Relaxed structures from a DFT study of Cr on Ru's site at the prismatic ⟨a⟩ edge dislocation in Ru (P63/mmc)

They can include metastable forms and reference structures, such as a clean host or a free molecule. Learned potentials proposed many of the starting structures, and made any amorphous part.

The defect in the dipole's cell (CrRu647), relaxed in PBEsol with the first 422 atoms held:
648
Lattice="36.5623 0 0 1.2785 27.9945 0 0 0 8.4954" pbc="T T T"
Ru 24.765 1.202 0.001
Ru 27.54 1.221 0.001
Ru 21.99 1.262 0.001
Ru 30.333 1.317 0.001
Ru 19.19 1.385 0.001
Ru 33.139 1.44 0.001
Ru 16.396 1.511 0.001
Ru 13.59 1.647 0.001
Ru 35.95 1.571 0.001
Ru 2.203 1.706 0.001
Ru 5.069 1.844 0.001
Ru 10.767 1.772 0.001
Ru 7.897 1.909 0.001
Ru 26.142 3.534 0.001
Ru 20.654 3.629 0.001
Ru 23.401 3.554 0.001
Ru 28.887 3.576 0.001
Ru 17.89 3.741 0.001
Ru 31.65 3.666 0.001
Ru 34.426 3.784 0.001
Ru 0.657 3.914 0.001
Ru 15.121 3.865 0.001
Ru 12.313 3.998 0.001
Ru 3.474 4.056 0.001
Ru 9.509 4.143 0.001
Ru 6.395 4.243 0.001
Ru 22.066 5.915 0.001
Ru 24.777 5.869 0.001
Ru 27.488 5.876 0.001
Ru 30.207 5.932 0.001
Ru 19.352 6 0.001
Ru 32.933 6.026 0.001
Ru 16.627 6.112 0.001
Ru 35.669 6.143 0.001
Ru 13.882 6.231 0.001
Ru 1.887 6.271 0.001
Ru 4.671 6.44 0
Ru 8.126 6.424 0.002
Ru 11.076 6.373 0.001
Ru 20.774 8.295 0.001
Ru 18.115 8.397 0.001
Ru 34.137 8.417 0.001
Ru 15.479 8.521 0.001
Ru 36.764 8.554 0.001
Ru 2.775 8.739 0.001
Ru 12.884 8.674 0.001
Ru 5.314 8.927 0
Ru 10.343 8.872 0.001
Ru 7.816 8.973 0
Ru 16.89 10.828 0.001
Ru 1.378 11.002 0.001
Ru 14.286 10.968 0.001
Ru 11.699 11.111 0
Ru 3.963 11.15 0
Ru 9.12 11.232 0
Ru 6.54 11.268 0
Ru 15.657 13.281 0.001
Ru 2.6 13.446 0.001
Ru 13.059 13.422 0.001
Ru 10.453 13.534 0
Ru 5.211 13.555 0
Ru 7.834 13.588 0
Ru 14.404 15.726 0.001
Ru 3.868 15.844 0.001
Ru 11.784 15.834 0.001
Ru 6.508 15.903 0
Ru 9.151 15.898 0
Ru 15.769 18.034 0.001
Ru 2.503 18.141 0.001
Ru 13.133 18.141 0.001
Ru 5.159 18.216 0.001
Ru 7.822 18.243 0
Ru 10.483 18.217 0.001
Ru 17.189 20.329 0.001
Ru 1.092 20.422 0.001
Ru 14.523 20.439 0.001
Ru 3.776 20.514 0.001
Ru 11.845 20.524 0.001
Ru 6.469 20.566 0.001
Ru 9.158 20.57 0.001
Ru 15.982 22.708 0.001
Ru 2.343 22.786 0.001
Ru 13.249 22.813 0.001
Ru 5.077 22.868 0.001
Ru 7.804 22.904 0.001
Ru 10.526 22.884 0.001
Ru 20.261 24.809 0.001
Ru 17.467 24.945 0.001
Ru 34.643 24.894 0.001
Ru 37.432 25.022 0.001
Ru 3.651 25.136 0.001
Ru 14.694 25.067 0.001
Ru 6.417 25.216 0.001
Ru 9.171 25.229 0.001
Ru 11.925 25.176 0.001
Ru 21.782 27.03 0.001
Ru 33.114 27.098 0.001
Ru 18.981 27.157 0.001
Ru 35.924 27.229 0.001
Ru 16.175 27.292 0.001
Ru 2.173 27.36 0.001
Ru 13.38 27.418 0.001
Ru 4.981 27.483 0.001
Ru 10.567 27.534 0.001
Ru 7.786 27.562 0.001
Ru 26.152 0.435 2.125
Ru 23.372 0.461 2.125
Ru 28.958 0.516 2.125
Ru 20.559 0.578 2.125
Ru 31.766 0.639 2.125
Ru 17.763 0.703 2.125
Ru 14.957 0.839 2.125
Ru 34.579 0.771 2.125
Ru 0.827 0.902 2.125
Ru 3.659 1.037 2.125
Ru 12.157 0.965 2.125
Ru 6.496 1.134 2.125
Ru 9.307 1.102 2.125
Ru 22.014 2.82 2.125
Ru 24.768 2.768 2.125
Ru 27.522 2.782 2.125
Ru 19.245 2.928 2.125
Ru 30.288 2.863 2.125
Ru 16.472 3.05 2.125
Ru 33.07 2.978 2.125
Ru 35.86 3.106 2.125
Ru 2.108 3.243 2.125
Ru 13.678 3.187 2.125
Ru 10.872 3.315 2.124
Ru 4.968 3.399 2.125
Ru 7.934 3.515 2.124
Ru 23.413 5.112 2.125
Ru 26.134 5.093 2.125
Ru 28.861 5.13 2.125
Ru 20.689 5.183 2.125
Ru 31.595 5.213 2.125
Ru 17.957 5.288 2.125
Ru 34.339 5.323 2.125
Ru 0.541 5.446 2.125
Ru 15.217 5.404 2.125
Ru 12.43 5.527 2.125
Ru 3.346 5.568 2.125
Ru 6.318 5.638 2.125
Ru 9.603 5.611 2.124
Ru 22.092 7.472 2.125
Ru 19.414 7.556 2.125
Ru 32.845 7.577 2.125
Ru 16.748 7.666 2.125
Ru 35.508 7.695 2.125
Ru 1.57 7.84 2.125
Ru 14.112 7.795 2.125
Ru 4.108 8.04 2.125
Ru 6.596 8.019 2.122
Ru 11.534 7.96 2.124
Ru 9.025 8.075 2.125
Ru 18.169 9.961 2.125
Ru 15.552 10.085 2.125
Ru 36.681 10.11 2.125
Ru 12.957 10.219 2.124
Ru 2.706 10.267 2.124
Ru 5.28 10.43 2.124
Ru 10.38 10.374 2.124
Ru 7.823 10.495 2.124
Ru 16.926 12.399 2.125
Ru 14.328 12.541 2.125
Ru 1.331 12.571 2.125
Ru 3.927 12.704 2.124
Ru 11.735 12.678 2.124
Ru 6.529 12.803 2.124
Ru 9.135 12.777 2.124
Ru 15.679 14.852 2.125
Ru 2.579 14.997 2.124
Ru 13.073 14.981 2.124
Ru 5.198 15.096 2.124
Ru 7.83 15.126 2.124
Ru 10.457 15.081 2.124
Ru 14.427 17.294 2.125
Ru 3.847 17.399 2.124
Ru 11.796 17.395 2.124
Ru 6.497 17.454 2.124
Ru 9.149 17.451 2.124
Ru 15.822 19.598 2.125
Ru 2.46 19.695 2.125
Ru 13.163 19.7 2.124
Ru 5.136 19.769 2.124
Ru 7.815 19.795 2.124
Ru 10.493 19.772 2.124
Ru 17.312 21.883 2.125
Ru 1.005 21.973 2.125
Ru 14.585 21.995 2.125
Ru 3.73 22.066 2.125
Ru 6.45 22.121 2.124
Ru 9.16 22.127 2.124
Ru 11.872 22.081 2.124
Ru 18.818 24.131 2.125
Ru 36.076 24.216 2.125
Ru 2.289 24.333 2.125
Ru 16.049 24.255 2.125
Ru 5.052 24.422 2.124
Ru 10.537 24.442 2.125
Ru 13.284 24.367 2.125
Ru 7.796 24.463 2.124
Ru 20.35 26.348 2.125
Ru 34.553 26.429 2.125
Ru 17.544 26.485 2.125
Ru 14.748 26.611 2.125
Ru 37.363 26.559 2.125
Ru 3.606 26.682 2.125
Ru 11.949 26.733 2.125
Ru 6.4 26.777 2.125
Ru 9.174 26.795 2.124
Ru 24.765 1.202 4.249
Ru 27.54 1.221 4.249
Ru 21.99 1.262 4.249
Ru 30.333 1.317 4.249
Ru 19.19 1.385 4.249
Ru 33.139 1.44 4.249
Ru 16.396 1.511 4.249
Ru 13.59 1.647 4.249
Ru 35.95 1.571 4.249
Ru 2.203 1.706 4.249
Ru 5.069 1.844 4.248
Ru 10.767 1.772 4.249
Ru 7.897 1.909 4.248
Ru 26.142 3.534 4.249
Ru 20.654 3.629 4.249
Ru 23.401 3.554 4.249
Ru 28.887 3.576 4.249
Ru 17.89 3.741 4.249
Ru 31.65 3.666 4.249
Ru 34.426 3.784 4.249
Ru 0.657 3.914 4.249
Ru 15.121 3.864 4.249
Ru 12.313 3.998 4.249
Ru 3.474 4.056 4.248
Ru 9.509 4.143 4.249
Ru 6.395 4.243 4.249
Ru 22.066 5.915 4.249
Ru 24.777 5.869 4.249
Ru 27.488 5.876 4.249
Ru 30.207 5.932 4.249
Ru 19.352 6 4.249
Ru 32.933 6.026 4.249
Ru 16.627 6.112 4.249
Ru 35.669 6.143 4.249
Ru 13.882 6.231 4.248
Ru 1.887 6.271 4.248
Ru 4.671 6.439 4.248
Ru 8.126 6.424 4.25
Ru 11.076 6.373 4.249
Ru 20.774 8.295 4.249
Ru 18.115 8.397 4.249
Ru 34.137 8.417 4.249
Ru 15.479 8.521 4.249
Ru 36.764 8.554 4.249
Ru 2.775 8.739 4.248
Ru 12.884 8.674 4.248
Ru 5.314 8.927 4.248
Ru 10.343 8.872 4.249
Ru 7.816 8.973 4.247
Ru 16.89 10.828 4.249
Ru 1.378 11.002 4.248
Ru 14.286 10.968 4.249
Ru 11.699 11.111 4.248
Ru 3.963 11.15 4.248
Ru 9.12 11.232 4.248
Ru 6.54 11.268 4.248
Ru 15.657 13.281 4.249
Ru 2.6 13.446 4.248
Ru 13.059 13.422 4.248
Ru 10.453 13.534 4.248
Ru 5.211 13.555 4.248
Ru 7.834 13.588 4.248
Ru 14.404 15.726 4.248
Ru 3.868 15.844 4.248
Ru 11.784 15.834 4.248
Ru 6.508 15.903 4.248
Ru 9.151 15.898 4.248
Ru 15.769 18.034 4.249
Ru 2.503 18.141 4.248
Ru 13.133 18.141 4.248
Ru 5.159 18.216 4.248
Ru 7.822 18.243 4.248
Ru 10.483 18.217 4.248
Ru 17.189 20.329 4.249
Ru 1.092 20.422 4.249
Ru 14.523 20.439 4.248
Ru 3.776 20.514 4.248
Ru 11.845 20.524 4.248
Ru 6.469 20.566 4.248
Ru 9.158 20.57 4.248
Ru 15.982 22.708 4.249
Ru 2.343 22.786 4.249
Ru 13.249 22.813 4.248
Ru 5.077 22.868 4.248
Ru 7.804 22.904 4.248
Ru 10.526 22.884 4.248
Ru 20.261 24.809 4.249
Ru 17.467 24.945 4.249
Ru 34.643 24.894 4.249
Ru 37.432 25.022 4.249
Ru 3.651 25.136 4.249
Ru 14.694 25.067 4.249
Ru 6.417 25.216 4.248
Ru 9.171 25.229 4.248
Ru 11.925 25.176 4.248
Ru 21.782 27.03 4.249
Ru 33.114 27.098 4.249
Ru 18.981 27.157 4.249
Ru 35.924 27.229 4.249
Ru 16.175 27.292 4.249
Ru 2.173 27.36 4.249
Ru 13.38 27.418 4.249
Ru 4.981 27.483 4.249
Ru 10.567 27.534 4.248
Ru 7.786 27.562 4.248
Ru 26.152 0.435 6.373
Ru 23.372 0.461 6.373
Ru 28.958 0.516 6.373
Ru 20.559 0.578 6.373
Ru 31.766 0.639 6.373
Ru 17.763 0.703 6.373
Ru 14.957 0.839 6.372
Ru 34.579 0.771 6.373
Ru 0.827 0.902 6.372
Ru 3.659 1.037 6.372
Ru 12.157 0.965 6.373
Ru 6.496 1.134 6.372
Ru 9.307 1.102 6.372
Ru 22.014 2.82 6.373
Ru 24.768 2.768 6.373
Ru 27.522 2.782 6.373
Ru 19.245 2.928 6.373
Ru 30.288 2.863 6.373
Ru 16.472 3.05 6.373
Ru 33.07 2.978 6.373
Ru 35.86 3.106 6.372
Ru 2.108 3.243 6.372
Ru 13.678 3.187 6.373
Ru 10.872 3.315 6.372
Ru 4.968 3.399 6.372
Ru 7.934 3.515 6.372
Ru 23.413 5.112 6.373
Ru 26.134 5.093 6.373
Ru 28.861 5.13 6.373
Ru 20.689 5.183 6.373
Ru 31.595 5.213 6.373
Ru 17.957 5.288 6.373
Ru 34.339 5.323 6.372
Ru 0.541 5.446 6.372
Ru 15.217 5.404 6.373
Ru 12.43 5.527 6.373
Ru 3.346 5.568 6.373
Ru 6.318 5.638 6.373
Ru 9.602 5.611 6.372
Ru 22.092 7.472 6.373
Ru 19.414 7.556 6.373
Ru 32.845 7.577 6.372
Ru 16.748 7.666 6.373
Ru 35.508 7.695 6.373
Ru 1.57 7.84 6.373
Ru 14.112 7.795 6.372
Ru 4.108 8.04 6.372
Ru 6.596 8.019 6.37
Ru 11.534 7.96 6.372
Ru 9.025 8.075 6.372
Ru 18.169 9.961 6.373
Ru 15.552 10.085 6.372
Ru 36.681 10.11 6.372
Ru 12.957 10.219 6.372
Ru 2.706 10.267 6.372
Ru 5.28 10.43 6.371
Ru 10.38 10.374 6.372
Ru 7.823 10.495 6.371
Ru 16.926 12.399 6.372
Ru 14.328 12.541 6.372
Ru 1.331 12.571 6.372
Ru 3.927 12.704 6.372
Ru 11.735 12.678 6.372
Ru 6.529 12.803 6.371
Ru 9.135 12.777 6.371
Ru 15.679 14.852 6.372
Ru 2.579 14.997 6.372
Ru 13.073 14.981 6.372
Ru 5.198 15.096 6.371
Ru 7.83 15.126 6.372
Ru 10.457 15.081 6.371
Ru 14.427 17.294 6.372
Ru 3.847 17.399 6.372
Ru 11.796 17.395 6.372
Ru 6.497 17.454 6.372
Ru 9.149 17.451 6.372
Ru 15.822 19.598 6.372
Ru 2.46 19.695 6.372
Ru 13.163 19.7 6.372
Ru 5.136 19.769 6.372
Ru 7.815 19.795 6.372
Ru 10.493 19.772 6.372
Ru 17.312 21.883 6.372
Ru 1.005 21.973 6.372
Ru 14.585 21.995 6.372
Ru 3.73 22.066 6.372
Ru 6.45 22.121 6.372
Ru 9.16 22.127 6.372
Ru 11.872 22.081 6.372
Ru 18.818 24.131 6.372
Ru 36.076 24.216 6.373
Ru 2.289 24.333 6.372
Ru 16.049 24.255 6.372
Ru 5.052 24.422 6.372
Ru 10.537 24.442 6.372
Ru 13.284 24.367 6.372
Ru 7.796 24.463 6.372
Ru 20.35 26.348 6.372
Ru 34.553 26.429 6.373
Ru 17.544 26.485 6.372
Ru 14.748 26.611 6.372
Ru 37.363 26.559 6.372
Ru 3.606 26.682 6.372
Ru 11.949 26.733 6.372
Ru 6.4 26.777 6.372
Ru 9.174 26.795 6.372
Ru 23.445 8.226 0.002
Ru 26.122 8.203 0.001
Ru 28.802 8.23 0.001
Ru 31.476 8.306 0.001
Ru 24.789 10.547 0.001
Ru 27.44 10.547 0.001
Ru 22.143 10.602 0.001
Ru 30.088 10.602 0.002
Ru 19.51 10.702 0.002
Ru 32.725 10.705 0.001
Ru 35.343 10.843 0.001
Ru 23.48 12.915 0.002
Ru 26.108 12.874 0.003
Ru 28.737 12.906 0.004
Ru 20.865 13.016 0.001
Ru 31.355 13.002 0.002
Ru 18.257 13.144 0.001
Ru 33.963 13.141 0.001
Ru 36.562 13.297 0.001
Ru 24.804 15.22 0.001
Ru 27.407 15.213 0.018
Ru 22.203 15.319 0.002
Ru 30.007 15.295 0.001
Ru 32.604 15.429 0.001
Ru 19.611 15.454 0.001
Ru 17.012 15.596 0.001
Ru 35.199 15.591 0
Ru 1.245 15.732 0.001
Ru 26.124 17.491 0.02
Ru 23.563 17.621 0.004
Ru 28.645 17.558 0.017
Ru 31.225 17.732 0.005
Ru 20.984 17.775 0.002
Ru 18.388 17.91 0.002
Ru 33.814 17.888 0.001
Ru 36.427 18.025 0.001
Ru 24.915 19.916 0.009
Ru 22.407 20.035 0.001
Ru 29.825 19.955 0.005
Ru 19.827 20.2 0.001
Ru 32.363 20.158 0.001
Ru 34.99 20.304 0.001
Ru 24.338 22.381 0.003
Ru 27.615 22.355 0.003
Ru 30.591 22.427 0.002
Ru 21.509 22.468 0.001
Ru 18.722 22.591 0.001
Ru 33.396 22.553 0.001
Ru 36.161 22.676 0.001
Ru 26.005 24.482 0.002
Ru 28.966 24.595 0.001
Ru 23.069 24.679 0.002
Ru 31.829 24.754 0.002
Ru 24.631 26.893 0.001
Ru 27.443 26.862 0.001
Ru 30.279 26.96 0.002
Ru 24.78 7.428 2.125
Ru 27.47 7.432 2.125
Ru 30.161 7.485 2.125
Ru 23.455 9.783 2.125
Ru 26.116 9.756 2.125
Ru 28.778 9.783 2.125
Ru 20.804 9.855 2.125
Ru 31.431 9.862 2.125
Ru 34.069 9.974 2.125
Ru 24.787 12.101 2.125
Ru 27.429 12.097 2.125
Ru 22.153 12.163 2.125
Ru 30.067 12.158 2.125
Ru 19.534 12.27 2.125
Ru 32.69 12.268 2.125
Ru 35.298 12.41 2.125
Ru 26.107 14.431 2.126
Ru 23.486 14.462 2.125
Ru 28.721 14.468 2.125
Ru 20.878 14.574 2.125
Ru 31.334 14.554 2.125
Ru 18.28 14.715 2.125
Ru 33.935 14.703 2.125
Ru 36.533 14.86 2.125
Cr 27.395 16.728 2.125
Ru 24.843 16.753 2.125
Ru 29.945 16.837 2.125
Ru 22.245 16.883 2.125
Ru 19.657 17.028 2.125
Ru 32.552 16.995 2.125
Ru 17.048 17.167 2.125
Ru 35.15 17.157 2.125
Ru 1.211 17.294 2.125
Ru 26.137 19.002 2.125
Ru 23.599 19.124 2.125
Ru 28.61 19.055 2.125
Ru 21.057 19.321 2.125
Ru 31.157 19.26 2.124
Ru 33.731 19.445 2.125
Ru 18.46 19.474 2.125
Ru 36.36 19.583 2.125
Ru 22.864 21.621 2.125
Ru 25.81 21.559 2.126
Ru 29.26 21.555 2.126
Ru 32.05 21.726 2.125
Ru 20.057 21.764 2.125
Ru 34.83 21.856 2.125
Ru 27.535 23.751 2.125
Ru 24.435 23.85 2.125
Ru 30.46 23.938 2.126
Ru 21.627 23.996 2.125
Ru 33.281 24.085 2.125
Ru 26.041 26.087 2.126
Ru 23.173 26.222 2.125
Ru 28.869 26.152 2.125
Ru 31.735 26.292 2.125
Ru 23.445 8.226 4.249
Ru 26.122 8.203 4.249
Ru 28.801 8.23 4.249
Ru 31.476 8.306 4.249
Ru 24.789 10.547 4.249
Ru 27.44 10.547 4.249
Ru 22.143 10.602 4.249
Ru 30.088 10.602 4.249
Ru 19.51 10.702 4.249
Ru 32.725 10.705 4.249
Ru 35.342 10.843 4.248
Ru 23.48 12.915 4.249
Ru 26.108 12.875 4.247
Ru 28.737 12.906 4.247
Ru 20.865 13.016 4.249
Ru 31.355 13.002 4.249
Ru 18.257 13.144 4.249
Ru 33.963 13.141 4.249
Ru 36.562 13.297 4.249
Ru 24.804 15.22 4.249
Ru 27.408 15.213 4.232
Ru 22.203 15.319 4.249
Ru 30.008 15.295 4.249
Ru 32.604 15.429 4.249
Ru 19.611 15.454 4.25
Ru 17.012 15.596 4.248
Ru 35.199 15.591 4.249
Ru 1.245 15.732 4.248
Ru 26.124 17.49 4.232
Ru 23.563 17.622 4.245
Ru 28.645 17.558 4.233
Ru 31.225 17.732 4.246
Ru 20.983 17.775 4.249
Ru 18.388 17.91 4.249
Ru 33.814 17.888 4.248
Ru 36.427 18.025 4.248
Ru 24.915 19.916 4.241
Ru 22.407 20.035 4.25
Ru 29.826 19.954 4.244
Ru 19.827 20.2 4.249
Ru 32.363 20.158 4.249
Ru 34.99 20.304 4.249
Ru 24.339 22.381 4.249
Ru 27.613 22.356 4.248
Ru 30.591 22.427 4.248
Ru 21.509 22.468 4.249
Ru 18.722 22.59 4.249
Ru 33.396 22.553 4.249
Ru 36.161 22.676 4.249
Ru 28.966 24.595 4.249
Ru 23.069 24.679 4.249
Ru 31.829 24.754 4.248
Ru 24.631 26.894 4.249
Ru 27.443 26.862 4.249
Ru 30.279 26.96 4.249
Ru 27.341 19.972 4.261
Ru 26.004 24.483 4.251
Ru 24.78 7.427 6.373
Ru 27.47 7.432 6.373
Ru 30.161 7.485 6.373
Ru 23.454 9.781 6.373
Ru 26.115 9.757 6.373
Ru 28.778 9.784 6.373
Ru 20.804 9.855 6.373
Ru 31.432 9.86 6.373
Ru 34.069 9.974 6.373
Ru 24.787 12.101 6.373
Ru 27.429 12.098 6.373
Ru 22.153 12.163 6.373
Ru 30.067 12.157 6.373
Ru 19.534 12.27 6.373
Ru 32.69 12.268 6.373
Ru 35.298 12.409 6.372
Ru 26.103 14.414 6.374
Ru 28.725 14.449 6.373
Ru 23.484 14.461 6.373
Ru 20.879 14.574 6.373
Ru 31.336 14.552 6.373
Ru 18.28 14.715 6.373
Ru 33.935 14.703 6.372
Ru 36.534 14.86 6.372
Ru 27.395 16.729 6.373
Ru 24.821 16.759 6.373
Ru 29.969 16.843 6.373
Ru 22.242 16.885 6.373
Ru 19.653 17.028 6.373
Ru 32.556 16.997 6.372
Ru 17.048 17.167 6.373
Ru 35.153 17.158 6.373
Ru 1.211 17.295 6.372
Ru 26.12 19.016 6.371
Ru 23.599 19.123 6.373
Ru 28.623 19.064 6.374
Ru 21.056 19.32 6.373
Ru 31.158 19.259 6.372
Ru 33.732 19.444 6.373
Ru 18.46 19.473 6.373
Ru 36.361 19.582 6.373
Ru 22.865 21.621 6.373
Ru 25.813 21.567 6.375
Ru 29.262 21.554 6.373
Ru 32.049 21.726 6.373
Ru 20.057 21.764 6.373
Ru 34.83 21.856 6.373
Ru 24.433 23.849 6.373
Ru 27.539 23.752 6.373
Ru 30.462 23.939 6.373
Ru 21.627 23.996 6.373
Ru 33.281 24.085 6.373
Ru 26.041 26.087 6.373
Ru 23.173 26.222 6.373
Ru 28.87 26.152 6.373
Ru 31.735 26.291 6.373
Ru 27.341 19.971 8.486
